Relaxed structures: amorphous SiO2/HfO2 with an oxide layer of 75% Ag and 25% La

Each slab has the added oxide between SiO2 below and HfO2 above. Learned potentials melted, quenched and relaxed it. DFT then relaxed only its middle, for up to 12 steps.

A slab (Ag6Hf24La2O102Si24), relaxed in r2SCAN:
158
Lattice="10.5 0 0 0 10.5 0 0 0 30" pbc="T T F"
O 4.485 0.013 5.414
O 4.401 7.62 5.477
O 4.502 2.638 5.961
Si 3.951 9.093 6.013
O 2.312 8.982 6.054
O 3.802 5.15 6.156
Si 5.057 1.201 6.411
O 6.688 1.162 6.576
O 2.048 3.235 6.789
Si 3.596 3.694 6.805
Si 4.222 6.594 6.758
O 0.42 6.954 7.191
Si 1.615 8.083 7.264
O 10.227 4.294 7.414
O 8.996 0.065 7.463
O 5.656 6.439 7.5
O 4.698 9.013 7.477
O 8.428 6.353 7.69
O 2.917 7.122 7.673
Si 7.608 0.792 7.892
O 4.47 0.941 7.929
Si 0.862 3.185 7.889
Si 9.959 5.845 7.93
O 0.477 1.61 8.072
O 0.916 9.347 8.065
Si 10.395 0.1 8.326
O 4.059 3.789 8.352
Si 6.963 6.134 8.392
Si 5.059 10.08 8.625
O 6.933 4.547 8.683
O 8.03 2.126 8.764
O 6.671 10.283 8.791
O 1.39 3.783 9.316
O 10.248 5.836 9.535
Si 7.17 3.221 9.602
Si 4.255 3.169 9.828
O 6.865 6.975 9.777
O 5.74 2.544 9.89
O 4.163 9.857 9.915
O 10.166 10.443 9.915
O 3.327 1.935 10.319
Si 0.886 4.984 10.316
O 2.096 5.974 10.679
Si 3.55 0.458 10.947
O 4.179 4.387 10.876
O 4.449 7.051 10.884
O 7.819 3.428 11.098
Si 6.029 7.364 11.112
Si 0.485 0.352 11.239
O 0.395 1.956 11.335
O 2.067 10.43 11.315
Si 3.542 5.79 11.404
O 6.343 8.931 11.413
O 7.408 0.931 11.728
O 0.249 4.475 11.739
O 4.722 0.475 12.089
Si 6.26 10.343 12.201
Si 7.779 2.398 12.383
O 6.418 6.436 12.383
Si 0.312 3.027 12.537
O 10.222 10.16 12.474
O 3.436 5.709 12.999
Ag 9.975 6.799 13.073
O 9.259 2.74 13.167
O 1.309 8.248 13.449
O 1.495 2.969 13.586
O 6.82 2.567 13.672
Ag 3.496 8.175 13.685
Si 0.5 9.602 13.792
O 6.456 10.13 13.776
Si 6.64 6.767 13.969
O 8.045 7.595 13.991
Ag 4.111 3.909 14.074
Ag 1.757 5.761 14.433
O 1.363 0.269 14.496
O 5.539 7.758 14.665
O 6.658 5.431 14.883
O 9.914 9.095 14.909
O 8.394 0.669 15.013
Hf 5.861 1.235 15.063
O 3.992 1.917 15.056
Hf 7.922 9.197 15.309
Hf 1.913 1.959 15.523
Hf 8.725 2.487 15.466
O 0.136 2.993 15.762
O 3.195 8.985 16.023
O 6.165 10.084 16.24
O 6.836 2.322 16.355
O 0.921 6.279 16.386
Hf 4.934 8.53 16.584
La 1.043 8.713 16.629
O 7.492 7.614 16.752
Hf 6.742 5.665 16.894
Ag 3.017 5.871 16.869
O 8.339 4.322 16.991
O 1.569 0.752 17.105
O 2.589 3.405 17.161
O 9.153 1.715 17.44
O 4.947 6.647 17.352
O 8.948 9.454 17.435
La 0.157 4.483 17.712
O 5.775 4.12 17.752
Si 8.83 0.357 18.262
O 4.214 1.232 18.251
Hf 7.433 2.85 18.338
Hf 4.108 3.295 18.468
O 7.268 0.709 18.643
O 4.742 8.99 18.593
Hf 8.294 7.8 18.809
Hf 2.355 0.385 18.891
O 1.566 9.101 18.877
O 6.958 6.392 18.966
O 9.834 6.548 19.135
Ag 2.007 7.019 19.289
O 3.798 5.406 19.531
O 9.564 0.062 19.641
Hf 5.524 0.175 19.632
O 8.979 3.25 19.564
O 5.939 2.566 19.7
Hf 5.005 7.18 19.748
O 1.059 4.289 19.874
O 1.274 1.412 20.203
O 6.622 8.851 20.182
O 3.585 2.929 20.385
O 3.686 0.204 20.579
O 8.983 8.175 20.729
Hf 10.408 2.941 20.944
O 3.587 7.873 21.047
Hf 2.626 4.609 21.188
Hf 10.093 6.473 21.408
O 5.99 6.666 21.495
Hf 9.941 9.93 21.518
O 6.152 0.858 21.611
Hf 5.303 2.944 21.604
O 1.607 6.228 21.756
Hf 2.511 1.137 21.991
O 9.7 4.562 22.037
O 9.659 1.394 22.133
Hf 7.373 8.18 22.072
O 1.758 3.065 22.163
O 7.18 3.268 22.328
O 4.392 4.689 22.265
O 1.225 10.192 22.294
O 0.139 8.103 22.542
Hf 2.23 8.261 22.546
O 8.315 9.859 22.689
O 4.227 1.879 22.814
O 8.436 6.602 22.778
Hf 7.949 1.518 23.249
O 3.347 9.993 23.246
Hf 5.266 10.444 23.228
Hf 5.034 6.402 23.288
O 5.832 8.473 23.398
Hf 8.073 4.645 23.463
O 3.28 7.133 23.79
O 6.419 5.403 24.262
O 6.506 0.826 24.418
O 8.671 2.989 24.367

A slab (Ag6Hf24La2O102Si24), relaxed in r2SCAN:
158
Lattice="10.5 0 0 0 10.5 0 0 0 29" pbc="T T F"
O 0.985 2.749 5.322
O 1.237 5.369 5.449
O 4.037 5.784 5.52
O 2.121 0.061 5.696
O 10.129 0.573 5.697
O 2.299 7.861 5.674
O 9.185 4.072 5.905
Si 1.067 1.28 6.032
Si 0.334 4.105 6.02
O 6.572 4.59 6.008
Si 2.515 6.272 5.997
O 8.583 8.67 6.002
O 7.373 2.01 6.084
O 6.233 7.219 6.068
Si 5.492 5.781 6.334
Si 7.741 3.559 6.536
O 6.373 9.893 6.541
Si 1.964 9.177 6.571
Si 9.562 9.841 6.61
Si 7.108 8.425 6.701
Si 7.122 0.737 7.099
O 0.416 9.106 7.122
O 8.574 0.166 7.627
O 1.441 1.63 7.6
O 0.587 4.054 7.62
O 2.531 6.176 7.615
O 5.068 5.57 7.894
O 2.905 9.26 7.898
O 7.752 3.458 8.192
O 3.155 3.699 8.165
Si 1.657 3.068 8.337
O 7.347 8.009 8.26
O 6.284 1.317 8.356
Si 3.575 5.255 8.449
Si 7.056 2.511 9.321
Si 2.553 9.009 9.464
Si 7.566 7.832 9.846
O 1.487 2.914 9.948
O 1.195 8.213 9.871
Ag 4.809 0.775 10.016
O 6.104 3.682 10.024
O 3.362 5.582 9.98
O 2.424 0.021 10.096
O 7.142 6.28 10.145
O 9.126 8.174 10.089
O 7.895 1.667 10.322
O 3.749 8.321 10.337
O 6.735 8.838 10.78
Si 6.544 4.984 10.901
Si 10.456 8.479 10.942
O 0.232 10.047 11.437
Ag 9.341 2.424 11.521
Si 3.65 5.364 11.54
Si 1.786 0.002 11.611
Si 1.731 2.997 11.561
O 5.237 5.37 11.791
O 5.36 0.338 12.018
O 3.007 3.944 11.969
O 7.677 4.576 11.983
Si 3.607 8.181 11.985
O 2.04 1.493 12.188
Si 6.116 9.476 12.162
O 3.059 6.663 12.326
O 10.44 7.609 12.284
O 0.464 3.517 12.356
Ag 0.095 5.559 12.371
O 2.566 9.347 12.462
O 5.051 8.302 12.675
O 7.321 9.458 13.296
Ag 8.57 7.38 13.498
Si 7.523 4.313 13.573
O 6.326 3.217 13.825
O 8.951 3.787 14.094
O 7.17 5.709 14.347
O 8.807 0.696 14.722
Ag 2.675 2.092 14.661
Si 7.531 10.2 14.751
O 6.219 0.684 14.985
Si 6.1 2.284 15.157
Hf 9.409 2.432 15.465
O 0.815 2.442 15.781
O 4.671 2.75 15.784
La 5.287 5.86 15.79
Ag 9.063 5.856 15.834
O 7.714 9.02 15.838
O 7.325 2.836 16.107
O 4.46 7.708 16.169
O 9.467 3.893 17.07
O 2.557 4 17.484
O 6.716 6.674 17.498
O 2.536 1.572 17.737
O 9.404 1.609 17.713
O 9.621 6.971 17.724
Hf 4.179 2.746 17.834
Hf 0.841 2.936 17.814
O 2.364 7.105 17.773
Hf 7.845 8.479 17.794
O 9.677 9.496 17.792
O 2.401 9.563 17.805
O 5.957 9.318 17.937
O 6.052 1.768 18.011
Hf 4.054 8.426 17.967
Hf 7.849 2.899 18.133
O 5.062 4.579 18.287
Hf 0.785 8.339 18.26
O 0.466 4.447 19.162
La 2.625 5.483 19.229
O 7.827 4.579 19.251
Hf 6.231 5.93 19.292
Hf 6.031 0.299 19.39
Hf 2.477 0.438 19.392
Hf 9.574 0.379 19.357
Hf 9.54 5.796 19.366
O 7.826 9.814 19.456
O 4.516 7.104 19.603
O 4.212 9.893 19.607
O 0.771 1.836 19.685
O 4.133 2.026 19.794
O 7.841 7.163 19.804
O 0.787 9.758 19.753
O 7.885 1.828 19.852
O 0.656 7.086 19.861
O 2.534 0.733 21.485
O 6.043 0.737 21.483
O 9.545 0.736 21.479
O 2.532 5.985 21.487
O 6.042 5.99 21.483
O 9.539 5.989 21.489
O 2.537 3.257 21.685
O 6.04 3.261 21.675
O 9.538 3.264 21.677
O 2.547 8.51 21.682
O 6.047 8.513 21.674
O 9.55 8.511 21.682
Hf 0.786 2.143 21.968
Hf 4.29 2.146 21.97
Hf 7.791 2.145 21.964
Hf 0.796 7.394 21.975
Hf 4.296 7.396 21.969
Hf 7.796 7.396 21.969
Hf 2.538 4.728 23.07
Hf 6.041 4.73 23.064
Hf 9.539 4.729 23.07
Hf 2.547 9.979 23.07
Hf 6.049 9.978 23.065
Hf 9.549 9.982 23.066
O 0.791 0.768 23.44
O 4.293 0.77 23.439
O 7.8 0.77 23.434
O 0.79 6.018 23.447
O 4.289 6.02 23.436
O 7.787 6.022 23.442
O 0.784 3.577 23.497
O 4.292 3.581 23.495
O 7.788 3.579 23.493
O 0.801 8.826 23.502
O 4.302 8.829 23.497
O 7.796 8.829 23.495

A slab (Ag6Hf24La2O102Si24), relaxed in r2SCAN:
158
Lattice="10.5 0 0 0 10.5 0 0 0 29" pbc="T T F"
O 3.092 10.142 5.345
O 5.09 1.649 5.362
O 2.459 2.173 5.378
O 7.808 2.2 5.627
O 2.63 7.328 5.652
Si 3.602 1.123 5.848
O 10.441 2.784 5.942
O 6.095 4.151 5.889
O 2.141 4.635 6.035
O 9.418 0.23 6.106
Si 6.279 2.517 6.079
O 0.182 6.115 6.098
Si 3.26 8.761 6.195
Si 1.507 3.139 6.274
Si 9.194 1.832 6.404
Si 1.749 6.162 6.428
O 4.846 8.746 6.418
O 8.343 5.433 6.535
O 9.32 8.074 6.662
O 6.265 6.781 6.834
Si 6.777 5.261 6.879
Si 9.443 6.507 7.034
O 7.219 9.412 6.957
Si 8.832 9.543 7.058
Si 6.088 8.315 7.325
O 3.617 1.126 7.478
O 6.202 2.205 7.678
O 2.619 8.9 7.673
O 1.699 2.822 7.869
O 8.988 1.961 8.028
O 1.749 6.509 8.035
O 6.53 4.688 8.379
Si 3.077 2.262 8.505
O 4.138 3.494 8.605
O 9.324 9.931 8.557
O 9.465 6.393 8.665
Si 2.61 7.685 8.747
Si 5.746 3.326 8.756
O 5.972 8.357 8.957
O 3.969 6.852 9.061
Si 9.258 0.904 9.23
O 3.047 1.533 9.942
O 0.116 1.43 9.953
O 1.82 8.236 10.013
Si 9.621 5.564 10.087
Si 5.065 7.638 10.061
O 6.097 2.913 10.247
O 10.405 4.11 10.186
O 8.098 0.955 10.361
O 8.193 5.352 10.842
O 5.832 6.492 10.836
Si 0.178 2.691 10.98
O 10.484 6.549 11.02
O 4.599 8.786 11.125
Si 0.854 7.911 11.262
O 10.315 9.15 11.433
Si 3.014 1.723 11.546
O 1.606 2.546 11.783
Si 5.793 3.029 11.822
Si 6.921 5.791 11.782
Si 8.214 1.383 11.926
O 9.443 2.477 12.034
O 4.244 2.646 12.095
O 3.251 0.263 12.28
O 6.131 4.498 12.365
O 6.875 2.049 12.51
O 1.681 7.637 12.566
Si 4.414 9.577 12.569
O 8.52 0.057 12.802
Si 9.929 9.706 12.915
O 7.37 6.709 13.008
O 5.73 10.274 13.246
Ag 9.593 5.886 13.3
O 0.556 0.164 13.491
O 4.144 8.5 13.749
O 9.495 8.437 13.836
La 2.578 6.958 14.473
La 6.911 8.451 14.462
Ag 2.433 0.088 14.727
Ag 10.372 1.71 14.684
O 0.282 6.099 15.215
Ag 5.363 0.566 15.328
O 3.322 4.982 15.344
O 9.335 3.225 15.562
O 1.388 8.827 15.707
Hf 10.026 7.986 15.768
O 8.488 9.258 16.112
O 8.488 6.429 16.245
Ag 7.816 1.838 16.499
Hf 9.763 4.816 16.515
O 6.277 7.875 16.815
Ag 2.806 1.755 17.113
O 2.966 7.254 17.111
Hf 3.138 5.339 17.191
O 1.165 4.395 17.286
O 6.23 0.384 17.356
O 1.174 0.357 17.526
O 7.732 4.211 17.477
O 5.136 5.183 17.666
Hf 6.971 6.228 17.68
O 0.275 7.728 17.667
Hf 2.022 8.967 17.75
Hf 7.497 9.328 17.943
O 4.48 2.244 18.428
O 3.659 9.842 18.533
O 8.99 10.352 18.703
O 9.623 5.262 18.819
O 8.18 7.529 18.765
O 9.758 2.619 18.913
O 3.082 4.379 19.067
Hf 5.109 0.445 19.151
Hf 0.152 0.682 19.212
Hf 0.982 4.062 19.248
Hf 8.2 3.774 19.339
Hf 5.006 3.96 19.285
Hf 10.103 7.25 19.413
O 6.733 5.354 19.686
O 1.003 9.196 19.66
O 6.454 9.55 19.71
O 1.524 2.205 19.843
O 6.637 2.503 19.781
O 1.21 6.003 19.855
O 5.234 0.557 21.427
O 10.485 0.562 21.415
O 5.23 4.052 21.429
O 10.48 4.057 21.416
O 5.231 7.548 21.428
O 10.482 7.559 21.417
O 2.514 0.556 21.611
O 7.763 0.555 21.62
O 2.51 4.061 21.613
O 7.757 4.052 21.629
O 2.512 7.559 21.613
O 7.76 7.554 21.624
Hf 1.397 2.308 21.894
Hf 6.646 2.302 21.915
Hf 1.395 5.809 21.897
Hf 6.646 5.803 21.915
Hf 1.397 9.309 21.897
Hf 6.649 9.304 21.911
Hf 3.98 0.555 23.008
Hf 9.238 0.555 23.006
Hf 3.979 4.056 23.009
Hf 9.237 4.053 23.007
Hf 3.979 7.555 23.009
Hf 9.236 7.555 23.007
O 0.033 2.308 23.373
O 2.833 2.307 23.424
O 5.276 2.302 23.388
O 8.09 2.302 23.441
O 0.032 5.806 23.373
O 2.833 5.809 23.428
O 5.276 5.801 23.388
O 8.091 5.806 23.437
O 0.031 9.31 23.372
O 2.832 9.307 23.431
O 5.275 9.305 23.378
O 8.089 9.306 23.437

A slab (Ag6Hf24La2O102Si24), relaxed in r2SCAN:
158
Lattice="10.5 0 0 0 10.5 0 0 0 29" pbc="T T F"
O 4.387 8.602 5.375
O 2.157 7.042 5.515
O 7.006 9.18 5.54
O 1.742 9.541 5.593
O 4.971 0.527 5.785
O 9.665 8.575 5.802
Si 2.89 8.423 5.95
Si 5.517 9.542 6.091
O 5.868 2.868 6.229
O 10.315 5.756 6.194
O 10.125 0.453 6.322
O 2.182 4.626 6.254
O 7.888 6.806 6.298
O 8.047 4.34 6.399
Si 8.16 8.385 6.373
Si 0.329 9.527 6.412
O 3.144 2.26 6.537
Si 1.388 6 6.492
Si 4.702 1.822 6.696
O 0.4 2.81 6.713
Si 8.85 5.644 6.863
Si 1.938 3.24 7.017
Si 7.188 3.207 7.121
Si 9.874 1.693 7.294
O 8.286 2.009 7.276
O 3.113 8.473 7.567
O 5.635 9.435 7.705
O 0.643 9.047 7.95
O 1.496 6.551 8.023
O 8.072 8.752 7.968
O 4.987 1.571 8.289
O 8.966 5.626 8.486
Si 1.843 8.073 8.491
O 1.97 3.516 8.602
O 6.578 3.609 8.591
O 10.328 1.296 8.779
Si 6.776 9.222 8.831
Si 5.48 2.647 9.395
O 7.268 10.474 9.727
O 6.279 8.038 9.79
O 4.153 3.39 9.967
Si 2.518 3.466 10.106
Si 8.919 5.775 10.077
O 1.977 8.28 10.057
Si 0.041 1.79 10.294
O 9.308 2.813 10.488
O 5.987 1.893 10.749
O 1.577 2.247 10.665
O 7.757 4.726 10.724
O 10.157 5.062 10.877
O 8.709 7.164 10.935
O 2.341 4.699 11.097
Si 6.699 0.487 11.159
O 4.18 7.669 11.227
Si 5.682 8.157 11.287
O 10.219 0.71 11.481
Si 2.674 8.189 11.536
Si 9.056 4.035 11.628
O 5.832 9.73 11.742
Ag 5.675 4.702 11.803
O 6.461 7.048 12.194
O 7.732 0.87 12.332
O 1.986 6.963 12.348
Si 8.071 6.809 12.424
O 2.743 9.535 12.362
Si 2.491 5.43 12.538
Si 9.256 1.278 12.682
O 9.327 2.949 12.904
O 8.619 5.314 12.906
O 4.009 5.247 13.101
Ag 1.163 10.158 13.437
O 8.3 7.83 13.652
O 1.62 4.841 13.771
O 9.743 0.53 14.025
La 10.159 4.631 14.943
Ag 0.63 1.604 15.303
Ag 6.983 4.484 15.259
Si 7.99 7.587 15.254
La 3.655 4.718 15.404
Ag 3.191 0.664 15.486
O 8.455 6.071 15.583
Ag 8.274 0.51 15.807
O 5.386 3.226 15.835
O 9.146 2.928 15.945
O 2.14 3.031 15.92
O 6.494 7.823 15.902
O 9.055 8.611 15.928
O 3.173 6.506 17.323
O 3.881 1.467 17.537
O 7.384 1.716 17.656
O 0.399 4.252 17.674
O 0.625 9.51 17.741
O 0.374 1.714 17.758
Hf 5.626 2.843 17.827
O 3.862 4.041 17.813
O 7.332 4.207 17.806
Hf 5.915 8.273 17.83
O 3.994 9.133 17.757
O 7.432 9.624 17.752
Hf 9.115 2.948 17.94
Hf 9.294 8.459 17.889
Hf 2.144 2.793 17.951
O 0.225 7.017 18.085
Hf 2.131 8.054 18.172
O 7.881 7.142 18.462
O 5.479 6.633 18.931
Hf 3.949 0.199 19.203
Hf 3.813 5.511 19.173
Hf 0.442 0.367 19.28
Hf 7.385 0.425 19.298
Hf 0.515 5.431 19.272
Hf 7.223 5.465 19.293
O 5.593 1.445 19.428
O 2.233 1.391 19.471
O 9.137 1.538 19.512
O 2.104 4.139 19.669
O 5.581 4.201 19.715
O 9.156 4.481 19.662
O 2.206 6.714 19.679
O 2.225 9.394 19.746
O 5.729 9.402 19.692
O 9.232 9.474 19.698
O 0.417 0.106 21.383
O 3.916 0.101 21.384
O 7.411 0.104 21.386
O 0.409 5.355 21.387
O 3.909 5.355 21.389
O 7.411 5.352 21.388
O 0.41 2.829 21.581
O 3.913 2.827 21.575
O 7.408 2.827 21.579
O 0.407 8.078 21.582
O 3.91 8.076 21.585
O 7.415 8.074 21.576
Hf 2.161 3.945 21.867
Hf 5.659 3.946 21.869
Hf 9.159 3.944 21.87
Hf 2.16 9.192 21.867
Hf 5.663 9.192 21.868
Hf 9.16 9.194 21.867
Hf 0.412 1.357 22.968
Hf 3.913 1.357 22.966
Hf 7.409 1.359 22.97
Hf 0.406 6.607 22.973
Hf 3.907 6.606 22.974
Hf 7.411 6.608 22.971
O 2.165 0.061 23.338
O 5.664 0.064 23.341
O 9.164 0.067 23.335
O 2.158 5.311 23.343
O 5.657 5.314 23.344
O 9.158 5.314 23.343
O 2.164 2.503 23.391
O 5.658 2.507 23.397
O 9.158 2.507 23.396
O 2.154 7.753 23.397
O 5.663 7.755 23.395
O 9.156 7.759 23.402

A slab (Ag6Hf24La2O102Si24), relaxed in r2SCAN:
158
Lattice="10.5 0 0 0 10.5 0 0 0 29" pbc="T T F"
O 1.002 2.716 5.408
O 2.278 7.878 5.429
O 2.104 0.169 5.471
O 9.487 4.816 5.525
O 1.642 5.239 5.536
O 3.65 2.209 5.673
O 10.461 9.365 5.732
Si 2.14 1.703 6.022
Si 0.465 4.179 5.95
Si 1.547 9.244 6.011
O 4.192 6.049 6.115
Si 2.596 6.413 6.135
O 9.032 7.354 6.116
O 7.857 9.764 6.078
O 6.905 5.936 6.173
O 5.622 3.816 6.272
O 6.033 1.217 6.444
Si 8.516 5.862 6.386
Si 9.152 8.893 6.544
Si 4.952 2.414 6.62
Si 5.515 5.344 6.788
Si 6.982 0.121 7.147
O 0.287 3.91 7.54
O 1.738 9.137 7.615
O 2.01 1.713 7.659
O 2.138 6.531 7.689
O 8.753 5.523 7.95
O 6.092 9.52 7.977
O 8.085 0.843 8.13
O 4.447 2.524 8.171
O 9.304 9.105 8.179
O 5.449 5.414 8.424
O 3.814 0.083 8.539
Si 2.284 7.912 8.512
Si 9.769 4.477 8.64
Si 3.244 1.565 8.701
O 3.886 8.082 8.76
Si 4.805 9.402 8.948
Si 8.833 10.301 9.169
O 9.038 3.287 9.459
O 0.188 5.289 9.709
Si 5.971 5.702 9.93
O 1.465 7.668 9.876
O 9.969 0.411 10.144
O 6.486 7.237 10.051
O 2.937 2.039 10.192
O 7.798 9.598 10.169
O 7.209 4.804 10.384
O 5.258 9.46 10.51
Si 0.933 6.347 10.684
Ag 0.986 2.876 10.781
Si 8.087 3.501 10.806
Si 6.659 8.666 10.765
Ag 4.97 2.26 10.933
O 4.792 5.364 10.989
O 7.11 2.271 11.162
O 2.221 5.519 11.279
O 1.597 10.217 11.593
Si 0.067 10.495 11.631
O 0 6.774 11.889
O 9.073 3.863 12.025
Si 3.633 5.639 12.076
Ag 2.853 8.738 12.134
O 7.013 8.531 12.325
O 9.598 9.344 12.281
O 10.272 1.285 12.645
O 3.894 7.039 12.832
Ag 7.398 1.232 13
Si 8.352 8.907 13.161
O 3.628 4.475 13.258
La 9.673 5.464 13.469
O 1.66 2.806 13.672
Si 0.447 1.785 14.02
O 8.547 7.612 14.154
Si 2.415 4.112 14.298
O 7.962 10.023 14.323
O 1.36 5.311 14.464
Ag 2.552 7.387 14.53
O 1.097 0.509 14.826
O 9.829 2.625 14.876
O 5.265 1.336 15.378
O 5.675 8.579 15.465
O 3.033 3.723 15.782
O 8.828 5.233 15.774
Hf 7.707 8.595 15.798
Ag 5.059 6.386 15.948
O 1.98 8.751 16.181
Si 1.652 10.388 16.2
Hf 5.103 10.192 16.476
Hf 4.587 2.736 16.63
Hf 9.553 3.539 16.617
O 3.069 0.521 16.728
O 9.568 8.303 16.786
O 5.763 4.288 17.072
O 0.772 2.611 17.227
O 7.208 7.099 17.247
O 0.447 0.044 17.301
O 0.326 5.114 17.394
Hf 9.231 6.362 17.416
O 7.065 9.826 17.363
Hf 2.771 7.643 17.721
O 3.158 5.744 17.825
O 5.463 1.256 17.912
O 8.718 2.16 17.916
Hf 1.944 4.086 18.106
O 4.195 8.973 18.092
O 3.433 2.765 18.348
O 8.405 4.741 18.336
Hf 10.264 9.028 18.64
Hf 0.002 1.507 18.808
Hf 6.566 4.851 18.817
O 1.182 7.631 18.831
Hf 7.22 1.215 19.005
Hf 7.028 8.335 19.033
O 8.892 7.607 19.154
O 8.966 0.015 19.264
La 3.577 0.635 19.354
O 6.381 3.047 19.623
O 0.9 3.142 19.645
O 6.075 6.686 19.613
O 1.086 10.409 19.641
O 6.147 10.118 19.733
O 2.292 1.456 21.29
O 7.539 1.452 21.278
O 2.295 4.954 21.297
O 7.542 4.959 21.28
O 2.292 8.449 21.29
O 7.54 8.451 21.285
O 5.012 1.445 21.478
O 10.267 1.455 21.48
O 5.017 4.948 21.487
O 10.268 4.952 21.484
O 5.016 8.445 21.484
O 10.267 8.453 21.478
Hf 0.885 3.203 21.778
Hf 6.128 3.197 21.762
Hf 0.886 6.702 21.775
Hf 6.134 6.698 21.772
Hf 0.883 10.202 21.77
Hf 6.129 10.198 21.767
Hf 3.548 1.444 22.875
Hf 8.795 1.452 22.864
Hf 3.551 4.945 22.88
Hf 8.795 4.952 22.867
Hf 3.548 8.444 22.875
Hf 8.798 8.452 22.867
O 7.503 3.204 23.229
O 7.505 6.703 23.246
O 2.256 10.201 23.241
O 7.504 10.208 23.236
O 2.256 3.197 23.253
O 4.699 3.192 23.297
O 9.943 3.201 23.299
O 2.256 6.704 23.252
O 4.699 6.694 23.302
O 9.945 6.704 23.293
O 4.699 10.194 23.3
O 9.945 10.202 23.293

A slab (Ag6Hf24La2O102Si24), relaxed in r2SCAN:
158
Lattice="10.5 0 0 0 10.5 0 0 0 29" pbc="T T F"
O 3.56 4.599 5.461
O 1.228 3.155 5.664
O 6.222 5.467 5.715
O 5.62 2.829 5.787
O 1.014 5.761 5.814
O 0.452 0.403 6.059
Si 5.069 4.354 6.108
Si 2.032 4.522 6.113
O 8.871 6.285 6.129
O 6.392 0.08 6.172
O 6.923 8.059 6.237
O 0.21 8.219 6.319
Si 7.275 6.494 6.47
Si 0.953 1.858 6.625
Si 10.4 6.647 6.615
Si 6.131 1.59 6.739
Si 10.399 9.663 6.991
Si 7.186 9.444 7.051
O 2.431 1.623 7.234
O 8.786 9.761 7.162
O 7.603 1.926 7.299
O 10.278 2.245 7.679
O 4.848 4.446 7.714
O 2.263 4.556 7.725
O 5.017 1.381 7.893
O 8.531 4.134 8.054
O 7.056 6.276 8.062
Si 8.781 2.547 8.186
O 0.083 6.417 8.225
Si 3.51 1.493 8.427
O 0.661 9.747 8.437
O 6.623 9.384 8.586
Si 3.548 4.322 8.684
Si 7.683 5.137 8.993
O 3.064 0.186 9.236
O 3.448 2.837 9.331
O 2.613 8.07 9.412
Si 1.945 9.489 9.421
O 8.907 2.271 9.776
Si 10.382 5.809 9.752
O 0.305 4.197 9.905
O 6.47 4.515 9.944
O 3.888 5.332 9.893
O 8.75 5.78 10.001
Si 6.72 9.496 10.188
Ag 6.12 2.142 10.313
Si 10.07 2.993 10.704
O 7.254 0.34 10.785
Si 5.176 5.043 10.839
O 0.534 6.63 10.945
O 5.276 8.994 10.932
O 1.316 9.867 10.909
O 7.474 8.19 10.953
O 0.631 1.888 11.239
O 5.564 6.375 11.643
Ag 2.739 7.742 11.574
Ag 9.752 8.216 11.747
Si 6.103 7.865 11.813
Si 0.64 0.407 11.93
O 4.738 3.897 11.856
O 9.219 3.51 11.977
Ag 3.915 10.377 12.261
O 9.714 10.388 12.431
O 5.402 1.482 12.634
O 1.695 0.495 13.226
Si 4.973 2.936 13.168
La 7.784 1.069 13.266
Ag 1.002 6.396 13.307
O 6.159 8.268 13.366
Si 9.638 3.855 13.532
O 1.851 8.35 13.74
O 6.426 3.478 13.752
O 0.635 4.379 13.766
O 8.545 5.019 13.931
O 3.763 3.017 14.175
O 9.535 2.448 14.302
Si 1.867 9.793 14.427
Si 7.104 4.686 14.599
O 6.157 5.998 14.604
Ag 9.798 8.158 14.714
Si 6.306 7.597 14.87
La 1.701 2.544 14.977
O 7.37 0.071 15.146
O 3.272 10.223 15.138
O 0.655 10.085 15.463
O 7.694 7.965 15.575
O 5.146 8.155 15.864
O 7.367 4.1 16.057
O 2.086 4.291 16.457
Hf 4.174 9.561 16.83
Hf 7.723 9.741 16.834
O 1.739 1.416 17.218
O 9.526 8.763 17.218
O 5.732 0.231 17.42
O 9.106 0.733 17.417
O 9.325 6.072 17.432
O 2.205 6.45 17.571
O 2.303 9.239 17.559
Hf 0.499 10.176 17.573
O 5.668 5.574 17.678
Hf 7.738 4.726 17.838
Hf 3.64 4.838 17.799
Hf 0.621 5.021 17.777
O 9.633 3.627 18.135
O 4.262 2.96 18.223
O 7.294 8.352 18.473
O 4.31 8.416 18.613
O 7.19 3.037 18.757
Hf 5.693 1.607 18.935
O 1.986 3.986 18.924
Hf 9.278 7.529 18.876
Hf 9.019 1.909 19
Hf 2.363 2.048 18.971
Hf 5.777 7.113 19.007
Hf 2.296 7.74 19.032
O 0.474 8.732 19.2
O 0.451 1.025 19.408
O 7.444 0.669 19.54
O 3.898 0.767 19.51
O 3.896 6.015 19.507
O 7.577 6.011 19.5
O 0.429 6.164 19.473
O 2.199 1.993 21.137
O 5.702 1.997 21.134
O 9.193 2 21.138
O 2.215 7.242 21.13
O 5.709 7.246 21.13
O 9.201 7.247 21.136
O 2.208 4.715 21.329
O 5.708 4.718 21.332
O 9.208 4.721 21.339
O 2.204 9.967 21.326
O 5.708 9.97 21.325
O 9.206 9.97 21.328
Hf 0.455 0.583 21.619
Hf 3.956 0.584 21.614
Hf 7.456 0.589 21.617
Hf 0.46 5.831 21.619
Hf 3.959 5.834 21.616
Hf 7.456 5.837 21.622
Hf 2.205 3.247 22.722
Hf 5.704 3.247 22.722
Hf 9.203 3.248 22.726
Hf 2.21 8.495 22.715
Hf 5.709 8.499 22.714
Hf 9.207 8.5 22.719
O 0.45 1.951 23.092
O 3.955 1.953 23.089
O 7.449 1.955 23.095
O 3.954 4.397 23.147
O 0.465 7.202 23.086
O 3.963 7.204 23.087
O 7.453 7.206 23.094
O 0.458 9.642 23.145
O 3.957 9.646 23.139
O 7.459 9.649 23.142
O 0.459 4.393 23.152
O 7.454 4.398 23.151
